Relaxed point defects in Y4Ga2O9 (P21/c)

Each is one defect in a periodic cell, named by the atoms that it adds and removes. Nearby atoms may have rearranged, and its site needn't be the most stable one. Unless it was free, the lattice is the bulk crystal's, which may come from another functional.

Ga in place of one O atom (Ga17O71Y32, charge +5), loosely relaxed in r2SCAN:
120
Lattice="-3.8695 0 -10.7663 7.3795 -10.5874 0.0032 -7.3795 -10.5874 -0.0032" pbc="T T T"
O -4.412 -2.872 -10.512
O -4.424 -13.307 -10.438
O -8.737 -13.497 -10.26
O -1.267 -13.316 -10.256
Y 0.762 -12.031 -10.054
Y -6.544 -11.903 -10.079
Y -2.887 -1.304 -9.966
O 2.472 -10.54 -9.883
Y -2.958 -11.784 -9.688
O -8.362 -10.662 -9.7
O -0.89 -10.586 -9.573
O -8.488 -7.884 -9.551
Ga -6.829 -7.028 -9.592
Ga -2.802 -17.724 -9.498
O -4.822 -10.467 -9.514
Ga 0.729 -7.154 -9.501
O -1.016 -7.81 -9.406
Ga -2.732 -7.117 -9.28
O -2.858 -15.958 -9.113
O -6.701 -5.293 -9.068
O -6.612 -16.065 -8.771
O -2.871 -5.43 -8.707
Y -4.704 -14.787 -8.612
Y -4.713 -4.2 -8.65
Y -1.151 -14.668 -8.422
O -6.437 -13.324 -8.305
O 1.088 -13.227 -8.294
Y -1.103 -4.042 -8.333
O -6.215 -7.973 -8.13
O -3.139 -2.738 -8.137
O -3.208 -13.345 -8.015
O -3.217 -18.586 -7.888
Y 2.737 -9.64 -7.923
O 1.157 -8.124 -7.949
Y -8.342 -9.387 -7.809
Y -1.037 -9.342 -7.75
O -2.985 -8.088 -7.707
O 4.599 -10.71 -7.358
Y -4.786 -9.5 -7.424
O -2.781 -10.72 -7.222
O -6.665 -10.662 -6.984
O 0.872 -10.703 -6.915
Ga 0.713 -12.56 -6.65
Ga -6.738 -12.454 -6.691
O -1.056 -15.879 -6.551
O -1.008 -13.165 -6.649
Ga -2.702 -1.805 -6.625
O -4.616 -15.86 -6.489
Ga -2.7 -12.405 -6.514
O -1.051 -5.446 -6.48
O -4.803 -5.042 -6.508
O -1.047 -2.646 -6.459
Y 0.868 -6.412 -6.425
Y -6.555 -6.494 -6.314
Y -3.077 -6.383 -6.173
Y -2.764 -17.147 -6.132
O -0.818 -18.632 -5.968
O -5.039 -7.98 -5.675
O -0.113 -8.392 -5.606
Ga 0.696 -10.03 -5.228
O -6.136 -13.149 -5.118
O -3.313 -2.265 -4.988
O -3.001 -13.113 -4.858
O 1.032 -13.021 -4.941
Y -0.977 -14.492 -4.706
O -3.068 -18.835 -4.569
Y -0.874 -4.087 -4.64
Y -4.658 -14.68 -4.417
Y 2.603 -14.551 -4.432
O -2.757 -7.88 -4.378
Ga -1.237 -19.341 -4.345
O 0.868 -5.476 -4.288
O -2.843 -5.114 -4.266
O -2.72 -15.89 -4.208
O 0.777 -15.923 -4.222
O 2.129 -10.32 -4.167
O -0.774 -10.524 -4.096
Ga -4.454 -8.686 -4.109
Ga -1.187 -8.689 -4.077
O -4.489 -10.474 -3.842
O -8.356 -10.431 -3.658
Y -6.393 -11.605 -3.365
Ga 3.252 -9.115 -3.392
Y 4.679 -11.934 -3.143
Y -2.896 -11.847 -2.984
O -0.737 -2.507 -2.986
Y 0.861 -11.769 -2.855
O -0.854 -18.336 -2.829
O -0.818 -13.147 -2.826
O -4.887 -13.063 -2.692
O 2.541 -13.061 -2.65
O -0.708 -7.911 -2.539
O -4.808 -7.811 -2.527
O 2.594 -7.781 -2.358
Y -2.805 -6.443 -2.399
Y -2.749 -17.024 -2.297
Y 0.834 -16.929 -2.198
Y 0.865 -6.372 -2.178
O 4.105 -10.104 -1.991
O -1.002 -5.147 -1.904
O 2.772 -5.132 -1.869
O 2.782 -15.725 -1.762
O -1.024 -15.831 -1.504
Ga -1.047 -3.417 -1.387
Ga -1.122 -14.055 -1.233
Ga -4.485 -14.043 -1.176
O 4.66 -13.165 -1.211
O -6.394 -10.65 -1.241
O -2.708 -10.458 -1.229
Y -0.872 -19.893 -1.147
Ga 2.971 -14.031 -1.137
O -2.798 -13.28 -1.129
O 0.931 -10.567 -0.983
Y -4.615 -9.224 -0.711
Y -0.936 -9.199 -0.649
Y 2.648 -9.084 -0.501
O -2.599 -7.667 -0.498
O 0.599 -18.424 -0.37
O 4.867 -7.835 -0.402
O 0.675 -7.673 -0.178

Ga in place of one O atom (Ga17O71Y32, charge -1), loosely relaxed in r2SCAN:
120
Lattice="-3.8695 0 -10.7663 7.3795 -10.5874 0.0032 -7.3795 -10.5874 -0.0032" pbc="T T T"
O -4.264 -2.975 -10.534
O -4.483 -13.457 -10.446
O -8.622 -13.423 -10.243
O -1.354 -13.381 -10.242
Y -6.658 -11.932 -10.071
Y 0.681 -11.779 -9.958
Y -2.924 -1.32 -9.977
Y -3.057 -11.851 -9.846
O -1.235 -10.617 -9.755
O 2.695 -10.54 -9.77
O -8.464 -10.66 -9.555
O -4.902 -10.518 -9.608
O -0.994 -7.875 -9.588
Ga -6.785 -7.055 -9.616
Ga 0.692 -7.094 -9.607
O -8.459 -7.866 -9.522
Ga -2.702 -7.125 -9.49
Ga -2.775 -17.712 -9.414
O -2.789 -5.364 -9.087
O -6.647 -5.307 -9.146
O -6.683 -15.972 -8.899
O -2.81 -15.967 -8.939
Y -4.704 -14.806 -8.583
Y -4.692 -4.198 -8.621
Y -1.016 -14.566 -8.382
O -6.394 -13.31 -8.259
Y -1.105 -4.047 -8.345
O 1.049 -13.334 -8.238
O -6.275 -7.953 -8.085
O 1.418 -7.888 -8.105
O -3.166 -2.669 -8.064
O -3.221 -13.32 -8.008
O 0.649 -10.732 -7.895
Y -1.151 -9.39 -7.9
O -3.111 -8.02 -7.912
O -3.073 -18.611 -7.799
Y 2.715 -9.614 -7.789
Y -8.388 -9.351 -7.728
Y -4.81 -9.49 -7.551
O -2.892 -10.654 -7.153
O -6.661 -10.633 -6.974
O 4.619 -10.62 -7.016
Ga -6.725 -12.42 -6.676
Ga 0.735 -12.21 -6.694
O -0.944 -15.847 -6.553
O -0.99 -12.994 -6.615
O -4.636 -15.839 -6.466
Ga -2.726 -12.358 -6.52
O -1.081 -5.363 -6.513
O -4.633 -5.212 -6.53
O -1.029 -2.604 -6.493
Ga -2.704 -1.776 -6.51
Y 0.81 -6.468 -6.403
Y -6.459 -6.532 -6.254
Y -2.728 -17.053 -6.145
O -0.608 -8.182 -6.089
Y -2.891 -6.652 -6.08
O -0.771 -18.625 -5.879
O -4.946 -8.066 -5.676
Ga 1.016 -9.698 -5.411
O -6.154 -13.094 -5.088
O 1.132 -13.134 -5.108
O -3.031 -13.058 -4.856
Y -0.895 -14.421 -4.755
O -3.117 -2.422 -4.847
Y -0.978 -3.998 -4.641
O -2.995 -18.543 -4.401
Y -4.686 -14.648 -4.4
Y 2.669 -14.594 -4.432
Ga -1.297 -19.344 -4.279
O -2.692 -15.769 -4.251
O -2.646 -8.11 -4.315
O 0.819 -5.389 -4.277
O -2.809 -5.252 -4.255
O 0.843 -15.962 -4.234
Ga -0.883 -8.908 -4.139
Ga -4.365 -8.792 -4.097
Ga 2.654 -8.649 -4.062
O -4.59 -10.556 -3.823
O -8.479 -10.437 -3.591
Y -6.485 -11.624 -3.293
Y 0.852 -11.614 -3.163
O 2.808 -10.348 -3.215
O -1.229 -10.462 -3.067
O -0.728 -13.19 -2.898
Y -2.924 -11.812 -2.936
Y 4.486 -11.786 -2.923
O -0.794 -2.514 -2.929
O -0.752 -18.392 -2.787
O -5.011 -13.112 -2.634
O 2.433 -13.124 -2.638
O -0.732 -7.78 -2.64
O -4.789 -7.883 -2.531
Y -2.747 -17.093 -2.414
O 2.618 -7.714 -2.41
Y -2.723 -6.568 -2.431
Y 0.867 -16.966 -2.194
Y 0.846 -6.368 -2.158
O 2.808 -5.143 -1.858
O -1.04 -5.181 -1.831
O 2.799 -15.788 -1.744
O -0.978 -15.848 -1.607
Ga -1.094 -14.076 -1.324
Ga -1.116 -3.442 -1.348
Ga -4.472 -14.067 -1.159
O -2.777 -13.308 -1.195
O -6.394 -10.656 -1.217
Ga 2.93 -14.072 -1.126
O 4.608 -13.26 -1.094
O 0.843 -10.723 -1.098
O 4.589 -10.499 -1.058
Y -0.896 -19.914 -1.01
O -2.995 -10.549 -1.049
Y -1.003 -9.378 -0.971
Y 2.657 -9.339 -0.847
Y -4.676 -9.208 -0.63
O -2.596 -7.772 -0.502
O 4.961 -7.692 -0.507
O 0.639 -18.37 -0.299
O 0.612 -7.817 -0.311

Ga in place of one O atom (Ga17O71Y32, charge -3), relaxed in r2SCAN:
120
Lattice="-3.8695 0 -10.7663 7.3795 -10.5874 0.0032 -7.3795 -10.5874 -0.0032" pbc="T T T"
O -4.311 -13.479 -10.472
O -4.432 -2.897 -10.435
O -8.687 -13.378 -10.279
Ga -2.021 -16.226 -10.231
Y -6.644 -11.868 -10.08
Y 0.691 -11.918 -10.016
O -1.2 -13.139 -9.921
Y -3.005 -1.289 -9.878
Y -2.953 -11.815 -9.822
Ga -3.718 -17.847 -9.748
O -8.457 -10.552 -9.679
O -4.853 -10.461 -9.625
O -1.089 -10.502 -9.569
O 2.557 -10.547 -9.631
O -0.897 -7.738 -9.589
Ga 1.07 -7.137 -9.627
Ga -7.244 -6.889 -9.648
Ga -2.592 -7.045 -9.466
O -2.739 -5.281 -9.13
O -6.614 -15.995 -8.849
O -6.356 -5.47 -8.634
Y -4.67 -14.739 -8.549
Y -4.565 -4.204 -8.498
O -2.651 -15.627 -8.411
O -6.476 -13.305 -8.356
Y -1.013 -4.054 -8.372
Y -0.723 -14.61 -8.279
O -6.615 -8.102 -8.266
O 1.179 -13.249 -8.149
O -2.968 -18.635 -8.038
O 1 -8.108 -7.989
O -3.083 -2.66 -8.014
O -3.736 -12.839 -7.88
O -3.113 -7.944 -7.924
Y -8.43 -9.384 -7.73
Y -0.964 -9.264 -7.747
Y -4.805 -9.466 -7.614
Y 2.637 -9.489 -7.559
O -6.639 -10.664 -7.07
O 0.754 -10.624 -7.011
O 4.561 -10.635 -6.937
O -2.804 -10.443 -6.867
Ga -6.644 -12.439 -6.729
O -1.075 -13.08 -6.618
Ga 0.667 -12.367 -6.589
O -4.686 -15.765 -6.485
Ga -2.75 -12.237 -6.47
O -1.053 -5.339 -6.545
O -0.975 -2.56 -6.469
O -0.873 -15.882 -6.442
Y -6.446 -6.536 -6.423
Y 0.879 -6.539 -6.383
O -4.542 -5.226 -6.408
Ga -2.674 -1.794 -6.44
Y -2.776 -17.045 -6.342
Y -2.799 -6.635 -6.043
O -0.75 -18.689 -5.914
O -0.78 -8.035 -5.832
O -5.074 -8.19 -5.746
O 2.335 -8.128 -5.721
O -6.116 -13.078 -5.108
O 1.123 -13.133 -4.995
O -3.032 -13.062 -4.841
O -3.091 -2.537 -4.814
Y -0.918 -14.548 -4.669
Y -0.951 -4.004 -4.691
Y -4.662 -14.668 -4.46
Ga -1.165 -19.392 -4.274
O -2.833 -18.605 -4.29
O -2.755 -15.832 -4.325
Y 2.695 -14.734 -4.285
O -2.641 -5.301 -4.252
O 0.812 -16.008 -4.248
Ga -1.152 -8.849 -4.235
O -2.846 -8.071 -4.228
O 0.825 -5.384 -4.24
Ga -4.532 -8.806 -4.129
Ga 2.888 -8.808 -4.129
O -1.037 -10.599 -3.775
O 2.785 -10.582 -3.722
O -8.44 -10.503 -3.54
O -4.631 -10.5 -3.467
Y -6.509 -11.779 -3.248
Y 0.914 -11.674 -3.115
Y -2.798 -11.879 -2.975
O -0.77 -13.161 -2.853
Y 4.407 -11.96 -2.873
O -0.664 -18.465 -2.754
O -0.829 -2.64 -2.846
O -4.904 -13.192 -2.669
O -0.697 -7.941 -2.682
O -4.873 -7.881 -2.567
O 2.492 -7.904 -2.552
Y -2.757 -17.176 -2.48
O 2.371 -13.16 -2.427
Y -2.78 -6.586 -2.407
O 2.887 -15.793 -2.28
Y 0.874 -16.99 -2.199
Y 0.855 -6.411 -2.2
O -1.074 -15.854 -1.793
O 2.812 -5.238 -1.788
O -1.02 -5.319 -1.638
Ga -1.053 -14.119 -1.29
O -6.491 -10.963 -1.197
O -2.75 -10.574 -1.168
Ga -1.178 -3.56 -1.249
Y -0.949 -20.073 -1.078
Ga -4.44 -14.119 -1.145
O -2.742 -13.342 -1.107
O 0.877 -10.621 -1.091
O 4.471 -10.639 -1.108
O 4.497 -13.473 -1.031
Y -4.741 -9.456 -0.966
Ga 2.756 -14.336 -0.898
Y -0.942 -9.243 -0.789
O 4.761 -7.904 -0.667
Y 2.773 -9.145 -0.621
O 0.795 -18.957 -0.4
O -2.755 -7.809 -0.449
O 0.666 -7.745 -0.28

Ga in place of one O atom (Ga17O71Y32, charge +2, atomic moments summing to 0.7 μB), loosely relaxed in r2SCAN:
120
Lattice="-3.8695 0 -10.7663 7.3795 -10.5874 0.0032 -7.3795 -10.5874 -0.0032" pbc="T T T"
O -4.432 -13.396 -10.476
O -4.532 -2.768 -10.478
Ga -7.908 -6.409 -10.425
O -1.311 -13.387 -10.214
O -8.732 -13.325 -10.244
Y -6.639 -11.863 -10.066
Y 0.744 -11.94 -10.097
Y -2.98 -11.84 -9.829
Y -3.009 -1.227 -9.799
O -8.468 -10.468 -9.693
O -4.826 -10.465 -9.65
O -1.049 -10.651 -9.605
O 2.521 -10.496 -9.615
O -1.125 -7.871 -9.551
Ga 0.553 -7.066 -9.607
Ga -2.565 -17.662 -9.482
Ga -5.657 -7.152 -9.534
Ga -2.844 -7.133 -9.444
O -6.621 -5.445 -9.372
O -6.715 -15.921 -9.075
O -2.824 -5.34 -9.135
O -2.962 -15.926 -9
Y -4.721 -4.199 -8.657
Y -4.779 -14.795 -8.607
Y -1.12 -4.07 -8.402
Y -1.236 -14.58 -8.303
O 0.914 -13.384 -8.291
O -6.431 -13.288 -8.315
O -6.462 -8.056 -8.126
O 1.114 -7.98 -8.106
O -3.219 -13.301 -8.03
O -3.258 -2.734 -8.039
O -2.913 -18.639 -7.95
Y -1.007 -9.359 -7.765
O -3.126 -8.031 -7.824
Y -8.386 -9.416 -7.707
Y 2.62 -9.483 -7.57
Y -4.793 -9.548 -7.528
O 4.551 -10.696 -7.17
O -6.661 -10.688 -7.07
O 0.753 -10.651 -7.093
O -2.853 -10.646 -7.099
Ga -6.753 -12.454 -6.705
Ga 0.628 -12.415 -6.734
O -4.727 -5.278 -6.583
O -1.063 -2.613 -6.566
O -1.052 -15.953 -6.548
O -4.7 -15.796 -6.494
O -1.07 -13.146 -6.511
Ga -2.758 -12.363 -6.509
O -1.084 -5.383 -6.536
Ga -2.741 -1.811 -6.531
Y 0.863 -6.568 -6.281
Y -6.578 -6.614 -6.236
Y -2.899 -17.233 -6.069
Y -2.875 -6.624 -6.098
O -0.834 -18.707 -5.864
O -0.73 -8.149 -5.873
O -5.14 -8.219 -5.665
O 2.434 -8.103 -5.699
O -6.231 -13.091 -5.087
O 1.163 -13.064 -5.119
O -3.156 -13.022 -4.862
O -3.104 -2.48 -4.869
Y -0.985 -14.568 -4.691
Y -0.986 -3.974 -4.711
Y 2.632 -14.614 -4.589
Y -4.73 -14.639 -4.454
O -2.838 -8.044 -4.293
Ga -1.153 -19.39 -4.199
O 0.821 -16.004 -4.227
O -2.79 -15.822 -4.239
Ga -1.145 -8.823 -4.236
O 0.787 -5.396 -4.229
O -2.842 -5.235 -4.223
O -2.825 -18.589 -4.136
Ga 2.874 -8.793 -4.054
Ga -4.534 -8.734 -4.047
O -8.429 -10.562 -3.751
O 2.776 -10.575 -3.711
O -1.01 -10.495 -3.52
O -4.647 -10.41 -3.347
Y -6.507 -11.715 -3.233
Y 0.915 -11.75 -3.215
Y -2.861 -11.868 -2.965
Y 4.581 -11.778 -3.033
O -0.843 -13.166 -2.927
O -0.782 -2.598 -2.916
O -0.599 -18.507 -2.682
O -4.955 -13.168 -2.654
O -0.742 -7.836 -2.707
O 2.18 -13.486 -2.639
O 2.482 -7.887 -2.485
O -4.782 -7.736 -2.493
Y -2.675 -6.571 -2.473
Y -2.793 -17.098 -2.362
Y 0.828 -16.973 -2.136
Y 0.856 -6.369 -2.144
O -1.027 -15.827 -1.675
O 2.792 -5.216 -1.705
O -1.031 -5.244 -1.646
Ga -1.111 -14.053 -1.311
O 4.532 -13.275 -1.26
Ga -1.153 -3.468 -1.325
O 2.95 -15.959 -1.244
O 4.54 -10.519 -1.162
Ga -4.486 -14.074 -1.115
Ga 2.889 -14.104 -1.091
O -2.797 -13.289 -1.13
O -6.541 -10.763 -1.139
O 0.955 -10.729 -1.137
O -2.806 -10.531 -1.149
Y -4.753 -9.445 -0.961
Y -0.859 -9.436 -1.025
Y -0.942 -19.909 -0.838
Y 2.727 -9.244 -0.655
O 4.8 -7.766 -0.494
O -2.693 -7.668 -0.377
O 0.693 -18.483 -0.267
O 0.593 -7.854 -0.328

Ga in place of one O atom (Ga17O71Y32, charge +4, atomic moments summing to 0.8 μB), loosely relaxed in r2SCAN:
120
Lattice="-3.8695 0 -10.7663 7.3795 -10.5874 0.0032 -7.3795 -10.5874 -0.0032" pbc="T T T"
O -4.419 -13.372 -10.479
O -4.51 -2.811 -10.387
O -8.72 -13.322 -10.253
O -1.333 -13.394 -10.242
Y 0.778 -11.989 -10.054
Y -6.659 -11.842 -10.047
Y -2.987 -11.805 -9.824
Y -2.995 -1.241 -9.818
O -8.5 -10.441 -9.65
O -4.851 -10.443 -9.711
O -1.171 -7.923 -9.738
O -1.001 -10.677 -9.623
O 2.552 -10.503 -9.568
Ga 0.528 -7.114 -9.636
Ga -7.319 -7.13 -9.507
Ga -2.629 -17.691 -9.431
Ga -2.722 -7.06 -9.366
O -6.197 -5.584 -9.447
O -2.847 -15.927 -9.229
O -2.897 -5.291 -9.101
O -6.72 -15.995 -9.031
Y -4.757 -14.834 -8.689
Y -4.708 -4.148 -8.411
Y -1.1 -4.043 -8.413
Y -1.274 -14.537 -8.322
O -6.407 -13.356 -8.342
O 0.864 -13.427 -8.25
O -6.688 -8.052 -8.093
O 1.013 -8.053 -8.122
O -3.221 -13.355 -8.039
O -3.22 -2.658 -8.009
O -2.923 -18.637 -7.908
Y -1.014 -9.388 -7.784
O -3.11 -7.997 -7.84
Y -4.834 -9.461 -7.672
Y -8.451 -9.52 -7.551
Y 2.581 -9.511 -7.523
O -2.919 -10.672 -7.271
O -6.613 -10.729 -7.198
O 0.73 -10.677 -7.06
O 4.473 -10.652 -6.954
Ga -6.705 -12.473 -6.748
Ga 0.617 -12.437 -6.685
O -1.052 -15.97 -6.611
O -4.656 -15.821 -6.565
O -1.087 -5.373 -6.577
O -1.046 -2.563 -6.602
O -1.101 -13.114 -6.506
Ga -2.794 -12.34 -6.545
Ga -2.741 -1.798 -6.46
Y 0.859 -6.553 -6.36
O -4.729 -5.276 -6.445
Y -6.6 -6.621 -6.145
Y -2.872 -6.608 -6.088
Y -2.884 -17.262 -5.99
O -0.741 -8.141 -5.867
O -0.887 -18.718 -5.767
O -5.182 -8.285 -5.737
O 2.432 -8.072 -5.687
O -6.236 -13.088 -5.113
O 1.16 -13.112 -5.085
O -3.175 -12.973 -4.888
Y -1.001 -3.949 -4.782
O -3.073 -2.564 -4.842
Y -0.975 -14.545 -4.708
Y -4.707 -14.608 -4.541
Y 2.626 -14.655 -4.38
O -2.899 -8.069 -4.324
O 0.799 -5.383 -4.274
O 0.743 -16.003 -4.194
O -2.784 -15.796 -4.222
Ga -1.168 -8.763 -4.208
O -2.776 -5.257 -4.238
Ga -1.204 -19.436 -4.107
Ga -4.584 -8.821 -4.127
O -2.856 -18.564 -4.02
Ga 2.844 -8.754 -4.033
O -8.463 -10.632 -3.777
O 2.785 -10.511 -3.611
O -1.04 -10.429 -3.453
O -4.663 -10.467 -3.361
Y -6.532 -11.758 -3.247
Y 0.903 -11.677 -3.235
Y -2.868 -11.881 -2.965
Y 4.511 -11.854 -3.002
O -0.806 -13.167 -2.923
O -0.748 -2.715 -2.891
O -4.955 -13.219 -2.686
O -0.824 -7.761 -2.662
O -0.586 -18.563 -2.612
O 2.389 -13.144 -2.644
O -4.867 -7.813 -2.579
Y -2.946 -6.591 -2.546
O 2.371 -7.909 -2.43
Y -2.782 -17.051 -2.304
Y 0.888 -6.336 -2.306
Y 0.829 -16.959 -2.105
O 2.771 -15.776 -1.821
O -1.038 -15.832 -1.591
O 2.769 -5.249 -1.632
O -1.085 -5.276 -1.48
Ga -1.11 -14.04 -1.304
Ga -1.121 -3.425 -1.252
O 4.564 -13.319 -1.181
O -6.552 -10.81 -1.151
Ga -4.482 -14.079 -1.128
Ga 2.867 -14.081 -1.134
O -2.798 -13.284 -1.132
O 0.944 -10.629 -1.117
O 4.641 -10.578 -1.138
O -2.834 -10.531 -1.146
Y -4.79 -9.488 -1.006
Y -0.931 -9.44 -1.031
Y -0.896 -19.939 -0.8
Y 2.847 -9.4 -0.751
O 4.858 -7.804 -0.495
O -2.698 -7.636 -0.416
O 0.923 -18.514 -0.24
O 0.123 -7.47 -0.102
Ga -1.315 -6.348 -0.026

Ga in place of one O atom (Ga17O71Y32, charge -2, atomic moments summing to 0.7 μB), loosely relaxed in r2SCAN:
120
Lattice="-3.8695 0 -10.7663 7.3795 -10.5874 0.0032 -7.3795 -10.5874 -0.0032" pbc="T T T"
O -4.29 -13.512 -10.474
O -4.457 -2.867 -10.447
Ga -2.032 -16.228 -10.269
O -8.692 -13.365 -10.277
Y -6.656 -11.864 -10.07
O -1.212 -13.258 -10.026
Y 0.724 -11.947 -10.047
Y -3.002 -1.274 -9.877
Y -2.964 -11.842 -9.833
O -8.46 -10.542 -9.673
Ga -3.758 -17.88 -9.639
O -1.068 -10.582 -9.561
O -4.84 -10.483 -9.629
O 2.556 -10.533 -9.617
O -0.931 -7.783 -9.572
Ga 0.947 -7.126 -9.615
Ga -7.248 -6.909 -9.642
Ga -2.622 -7.057 -9.463
O -2.753 -5.288 -9.139
O -6.641 -15.996 -8.873
Y -4.675 -14.766 -8.559
O -6.4 -5.454 -8.642
O -2.651 -15.696 -8.475
Y -4.584 -4.205 -8.514
O -6.46 -13.319 -8.356
Y -1.033 -4.049 -8.374
O -6.609 -8.104 -8.262
Y -0.75 -14.612 -8.237
O 1.151 -13.245 -8.168
O -2.982 -18.658 -8.011
O 1.033 -8.115 -8.014
O -3.106 -2.661 -8.023
O -3.667 -12.898 -7.903
O -3.124 -7.955 -7.923
Y -8.425 -9.397 -7.716
Y -0.973 -9.299 -7.74
Y -4.805 -9.467 -7.62
Y 2.625 -9.532 -7.503
O -6.635 -10.676 -7.076
O 0.743 -10.622 -6.964
O 4.564 -10.641 -6.918
O -2.815 -10.458 -6.872
Ga -6.647 -12.45 -6.733
O -1.074 -13.087 -6.602
Ga 0.665 -12.376 -6.593
O -4.677 -15.779 -6.488
Ga -2.753 -12.247 -6.464
O -1.053 -5.346 -6.549
O -0.978 -2.575 -6.492
Ga -2.674 -1.806 -6.451
O -0.902 -15.889 -6.428
Y -6.451 -6.537 -6.42
Y 0.876 -6.546 -6.372
O -4.552 -5.216 -6.425
Y -2.784 -17.081 -6.288
Y -2.811 -6.644 -6.051
O -0.738 -18.694 -5.899
O -0.786 -8.046 -5.851
O -5.056 -8.172 -5.749
O 2.324 -8.131 -5.698
O -6.122 -13.078 -5.107
O 1.128 -13.139 -5.004
O -3.036 -13.065 -4.836
O -3.079 -2.539 -4.821
Y -0.927 -14.545 -4.652
Y -0.951 -4.006 -4.698
Y -4.666 -14.663 -4.455
Ga -1.159 -19.384 -4.258
O -2.826 -18.579 -4.298
O 0.823 -16.007 -4.25
O -2.763 -15.832 -4.305
Y 2.704 -14.717 -4.311
O -2.653 -5.3 -4.26
Ga -1.15 -8.843 -4.24
O -2.84 -8.06 -4.219
O 0.828 -5.391 -4.245
Ga -4.529 -8.79 -4.126
Ga 2.897 -8.789 -4.104
O -1.043 -10.592 -3.775
O 2.795 -10.565 -3.728
O -8.441 -10.495 -3.538
O -4.626 -10.482 -3.464
Y -6.497 -11.759 -3.25
Y 0.911 -11.654 -3.147
Y -2.803 -11.869 -2.971
O -0.764 -13.147 -2.851
Y 4.435 -11.926 -2.908
O -0.803 -2.628 -2.868
O -0.667 -18.463 -2.729
O -4.906 -13.181 -2.663
O -0.68 -7.939 -2.687
O -4.875 -7.855 -2.566
Y -2.754 -17.161 -2.458
O 2.377 -13.131 -2.477
O 2.531 -7.901 -2.512
Y -2.764 -6.578 -2.409
O 2.906 -15.748 -2.254
Y 0.872 -16.967 -2.212
Y 0.863 -6.413 -2.193
O -1.068 -15.841 -1.809
O 2.816 -5.232 -1.777
O -1.009 -5.308 -1.647
Ga -1.054 -14.111 -1.293
Ga -1.16 -3.543 -1.278
O -6.492 -10.908 -1.19
O -2.754 -10.57 -1.159
Y -0.928 -20.052 -1.056
Ga -4.439 -14.11 -1.141
O 4.514 -13.449 -1.086
O -2.74 -13.334 -1.101
O 0.899 -10.626 -1.097
O 4.494 -10.617 -1.113
Ga 2.766 -14.268 -0.99
Y -4.722 -9.423 -0.952
Y -0.938 -9.249 -0.792
Y 2.762 -9.185 -0.615
O 4.799 -7.873 -0.604
O -2.745 -7.806 -0.451
O 0.826 -18.873 -0.338
O 0.664 -7.755 -0.285

Ga in place of one Y atom (Ga17O72Y31, charge -2), loosely relaxed in r2SCAN:
120
Lattice="-3.8695 0 -10.7663 7.3795 -10.5874 0.0032 -7.3795 -10.5874 -0.0032" pbc="T T T"
O -4.508 -13.456 -10.458
O -4.372 -2.866 -10.507
O -1.367 -13.469 -10.309
O -8.647 -13.378 -10.234
Y -6.574 -11.924 -10.117
Y 0.776 -11.888 -10.111
Y -2.959 -11.859 -9.967
Y -2.94 -1.263 -9.86
O -8.393 -10.648 -9.592
O -4.809 -10.497 -9.565
O 2.612 -10.512 -9.56
Ga -6.735 -7.071 -9.611
Ga 0.598 -7.077 -9.572
O -8.423 -7.86 -9.501
O -1.074 -7.843 -9.512
Ga -2.728 -17.677 -9.405
O -1.009 -10.841 -9.412
Ga -2.747 -7.098 -9.408
O -2.841 -15.904 -9.098
O -6.651 -5.334 -9.058
O -2.799 -5.327 -8.971
O -6.655 -15.946 -8.934
Y -4.706 -14.77 -8.578
Y -4.689 -4.194 -8.597
Y -1.099 -14.621 -8.401
O -6.384 -13.265 -8.281
O 1.006 -13.29 -8.313
Y -1.073 -4.045 -8.349
O -3.231 -13.228 -8.054
O -6.229 -7.987 -8.098
O 1.135 -8.021 -8.078
O -3.218 -2.652 -8.032
O -3.096 -18.585 -7.838
Y -1.002 -9.373 -7.758
O -3.098 -8.021 -7.829
Y -8.37 -9.352 -7.734
Y -4.748 -9.51 -7.497
Y 2.624 -9.51 -7.472
O -6.646 -10.611 -6.994
O 4.6 -10.616 -7.021
O -2.817 -10.576 -6.913
O 0.766 -10.624 -6.939
Ga -6.726 -12.386 -6.686
Ga 0.652 -12.409 -6.719
O -1.086 -15.948 -6.563
O -1.038 -13.169 -6.598
O -4.651 -15.78 -6.493
Ga -2.706 -12.343 -6.523
O -1.057 -5.341 -6.507
O -4.676 -5.199 -6.519
O -1.023 -2.582 -6.546
Ga -2.696 -1.769 -6.495
Y -6.522 -6.544 -6.311
Y 0.874 -6.543 -6.305
Y -2.864 -6.617 -6.079
Y -2.882 -17.247 -6.001
O -0.8 -18.658 -5.884
O -0.765 -8.071 -5.89
O 2.406 -8.059 -5.659
O -5.057 -8.089 -5.648
O -6.18 -13.064 -5.092
O 1.153 -13.142 -5.126
O -3.065 -13.1 -4.884
O -3.079 -2.515 -4.872
Y -0.994 -14.555 -4.734
Y -0.983 -3.975 -4.674
Y -4.72 -14.627 -4.458
Y 2.651 -14.64 -4.449
O 0.794 -15.997 -4.266
Ga -1.142 -8.828 -4.265
Ga -1.128 -19.438 -4.247
O -2.796 -15.832 -4.196
O -2.816 -8.008 -4.215
O 0.804 -5.361 -4.238
O -2.801 -5.247 -4.248
O -2.791 -18.627 -4.141
Ga -4.501 -8.776 -4.062
Ga 2.863 -8.754 -4.018
O -8.418 -10.627 -3.904
O -1.088 -10.602 -3.883
O 2.767 -10.543 -3.792
O -4.59 -10.551 -3.747
Y 0.868 -11.67 -3.266
Y -6.478 -11.656 -3.234
O -0.779 -13.204 -2.958
Y -2.832 -11.805 -3.031
Y 4.522 -11.789 -3.011
O -0.77 -2.551 -2.914
O -0.556 -18.599 -2.713
O -4.994 -13.181 -2.656
O 2.423 -13.151 -2.692
O -0.623 -7.97 -2.713
O 2.519 -7.683 -2.587
O -4.83 -7.885 -2.476
Y -2.775 -6.552 -2.406
Y -2.827 -17.133 -2.334
Y 0.839 -16.994 -2.184
Y 0.835 -6.395 -2.109
O 2.793 -15.817 -1.818
O -1.078 -5.217 -1.789
O -1.01 -15.833 -1.704
O 2.792 -5.225 -1.61
Ga -1.098 -14.061 -1.349
Ga -1.108 -3.468 -1.345
Ga 2.908 -14.105 -1.196
O -2.783 -13.276 -1.224
O 4.586 -13.317 -1.175
O 0.511 -11.005 -1.21
O 4.797 -10.592 -1.172
O -2.812 -10.49 -1.168
Ga -4.466 -14.069 -1.135
O -6.407 -10.661 -1.126
Y -0.863 -19.873 -0.807
Y -0.859 -9.305 -0.832
Ga 2.835 -9.29 -0.696
Y -4.614 -9.21 -0.637
O -2.624 -7.773 -0.518
O 5.013 -7.646 -0.437
O 0.704 -18.339 -0.278
O 0.283 -7.509 -0.176
